Relaxed structures: I4mm BaSrTi2O6(100) [perovskite (110)] on Pbam Bi2Al4O9(100)

1 cell of BaSrTi2O6(100) on 1 of Bi2Al4O9(100), with [010] along [001]; the film is strained by +2.2% and +1.8% in the plane and −0.7% along its normal. The learned potential PET-MAD placed the film on the substrate, for up to three pairs of terminations. DFT then relaxed up to 6 Å on each side of the interface, with the rest of the substrate held and the rest of the film rigid, and the same atoms of each slab alone.

The interface (20 Al, 7 Ba, 10 Bi, 87 O, 7 Sr and 14 Ti atoms), relaxed in r2SCAN+rVV10:
145
Lattice="5.6766 0 0 0 8.1016 0 0 0 56" pbc="T T F"
Bi 0.001 1.064 7.57
O 0.001 7.503 8.783
O 1.371 1.789 8.893
O 4.304 1.779 8.898
O 2.837 7.452 8.984
Al 2.838 2.262 9.666
Al 1.436 7.83 9.948
Al 4.241 7.832 9.944
O 2.837 3.84 10.288
O 5.676 0.478 11.02
O 2.834 0.953 10.988
O 1.448 6.399 11.089
O 4.227 6.402 11.09
Al 2.839 5.299 11.213
Bi 0 2.693 11.339
Bi 5.676 6.749 12.614
Al 2.837 1.318 12.758
O 0 4.592 12.801
O 1.407 2.356 12.937
O 4.268 2.356 12.935
O 2.838 4.758 12.882
O 2.838 0 13.902
Al 1.477 4.051 13.902
Al 4.199 4.051 13.902
O 1.421 5.721 14.876
O 4.256 5.721 14.876
O 2.838 3.345 14.96
O 0 3.496 15.004
Al 2.838 6.788 15.047
Bi 0 1.337 15.187
Bi 0 5.388 16.465
Al 2.838 2.737 16.605
O 0 7.547 16.648
O 2.838 7.396 16.692
O 1.421 1.67 16.776
O 4.256 1.67 16.776
Al 1.477 0 17.75
Al 4.199 0 17.75
O 2.838 4.051 17.75
O 1.421 6.432 18.724
O 4.256 6.432 18.724
O 2.838 0.706 18.808
O 0 0.554 18.852
Al 2.838 5.364 18.895
Bi 0 2.713 19.035
Bi 0 6.764 20.313
Al 2.838 1.313 20.453
O 0 4.605 20.496
O 2.838 4.757 20.54
O 1.421 2.381 20.624
O 4.256 2.381 20.624
O 2.838 0 21.598
Al 1.477 4.051 21.598
Al 4.199 4.051 21.598
O 4.296 5.748 22.492
O 2.83 3.354 22.618
O 1.429 5.759 22.612
O 0.008 3.521 22.712
Al 2.884 6.775 22.752
Bi 5.652 1.357 22.877
Bi 5.655 5.432 24.148
Al 2.756 2.818 24.28
O 1.41 1.659 24.427
O 4.176 1.76 24.4
O 5.634 7.656 24.409
O 3.073 7.059 24.559
O 2.684 4.252 25.224
Al 4.091 0.345 25.479
Al 1.259 0.225 25.612
Al 2.8 5.804 25.913
O 1.207 6.407 26.309
O 2.706 0.591 26.517
O 5.453 0.497 26.714
O 3.986 5.912 27.204
Bi 5.592 6.915 27.929
O 4.037 8.022 29.63
O 1.308 3.852 29.661
Sr 2.631 1.887 30.511
Ba 2.655 5.947 30.492
O 5.427 1.9 30.815
Ti 0.024 3.955 30.831
O 5.425 5.887 30.833
Ti 5.268 8.085 30.913
O 1.441 8.043 31.844
O 3.762 3.865 31.905
O 1.022 3.982 32.334
O 4.189 7.955 32.331
Ti 2.661 3.799 33.436
O 2.572 6.031 33.436
Ba 5.441 1.905 33.541
O 2.576 1.957 33.524
Sr 5.43 5.882 33.523
Ti 2.56 7.862 33.476
O 4.029 3.998 34.777
O 1.098 7.976 34.786
O 1.153 3.96 34.938
O 3.922 8.023 34.932
Sr 2.59 1.79 36.243
O 5.393 1.984 36.228
Ba 2.582 5.898 36.238
O 5.398 6.034 36.227
Ti 5.447 3.814 36.252
Ti 5.447 7.863 36.252
O 1.116 3.974 37.611
O 3.976 3.96 37.616
O 1.132 8.014 37.596
O 3.961 8.027 37.601
Ba 5.42 1.848 39.008
O 2.559 1.983 38.997
Ti 2.609 3.812 39.022
Sr 5.428 5.841 39.013
O 2.555 6.035 38.997
Ti 2.609 7.865 39.021
O 1.123 3.976 40.37
O 3.97 3.963 40.366
O 1.138 8.011 40.385
O 3.954 8.025 40.381
Sr 2.59 1.79 41.782
O 5.393 1.984 41.767
Ti 5.447 3.814 41.791
Ba 2.582 5.898 41.777
O 5.398 6.034 41.766
Ti 5.447 7.863 41.791
O 1.132 8.014 43.135
O 3.961 8.027 43.14
O 1.116 3.974 43.15
O 3.976 3.96 43.155
Ba 5.386 1.854 44.505
O 2.538 1.984 44.53
Ti 2.527 3.83 44.541
Sr 5.442 5.861 44.541
O 2.599 6.019 44.556
Ti 2.643 7.853 44.559
O 1.021 7.927 45.74
O 4.097 3.965 45.762
O 1.33 3.963 46.054
O 3.775 8.062 46.068
O 5.445 1.94 47.246
Ti 5.129 3.829 47.241
Ti 0.001 7.929 47.228
Sr 2.51 1.891 47.251
O 5.375 6.004 47.296
Ba 2.588 5.93 47.466
O 3.827 3.811 48.401
O 1.302 8.073 48.382

The strained slab of I4mm BaSrTi2O6(100) [perovskite (110)] alone (7 Ba, 42 O, 7 Sr and 14 Ti atoms), relaxed in r2SCAN+rVV10:
70
Lattice="5.6766 0 0 0 8.1016 0 0 0 32" pbc="T T F"
O 1.347 3.82 6.635
O 3.877 8.085 6.637
Ba 2.585 5.949 7.551
Sr 2.631 1.887 7.748
O 5.442 5.988 7.715
O 5.393 1.945 7.769
Ti 0.029 3.861 7.772
Ti 5.176 7.945 7.791
O 3.788 3.95 8.93
O 1.396 8.058 8.901
O 1.02 3.982 9.276
O 4.152 7.92 9.282
O 2.534 6.018 10.439
Ba 5.433 1.871 10.496
O 2.59 1.977 10.469
Ti 2.653 3.834 10.451
Sr 5.404 5.88 10.479
Ti 2.533 7.859 10.459
O 4.019 4.001 11.775
O 1.11 7.997 11.793
O 1.149 3.955 11.908
O 3.934 8.027 11.909
Sr 2.584 1.792 13.227
O 5.387 1.986 13.212
Ti 5.441 3.816 13.236
Ba 2.576 5.9 13.223
O 5.391 6.036 13.211
Ti 5.441 7.865 13.236
O 1.109 3.976 14.596
O 3.97 3.962 14.6
O 1.126 8.016 14.581
O 3.955 8.029 14.585
Ba 5.414 1.849 15.992
O 2.553 1.985 15.981
Ti 2.603 3.814 16.006
Sr 5.422 5.843 15.997
O 2.549 6.037 15.982
Ti 2.602 7.867 16.006
O 1.116 3.978 17.355
O 3.964 3.965 17.35
O 1.132 8.013 17.37
O 3.948 8.027 17.365
Sr 2.584 1.792 18.766
O 5.387 1.986 18.751
Ti 5.441 3.816 18.775
Ba 2.576 5.9 18.761
O 5.391 6.036 18.75
Ti 5.441 7.865 18.775
O 1.109 3.976 20.134
O 3.97 3.962 20.139
O 1.126 8.016 20.12
O 3.955 8.029 20.124
Ba 5.38 1.856 21.489
O 2.532 1.986 21.514
Ti 2.521 3.832 21.525
Sr 5.436 5.863 21.525
O 2.593 6.021 21.54
Ti 2.637 7.855 21.543
O 4.091 3.967 22.747
O 1.014 7.929 22.724
O 1.324 3.965 23.038
O 3.769 8.064 23.053
Sr 2.504 1.892 24.235
O 5.439 1.942 24.231
Ti 5.123 3.831 24.225
Ti 5.672 7.931 24.212
O 5.369 6.006 24.28
Ba 2.582 5.932 24.45
O 3.821 3.812 25.386
O 1.296 8.075 25.366
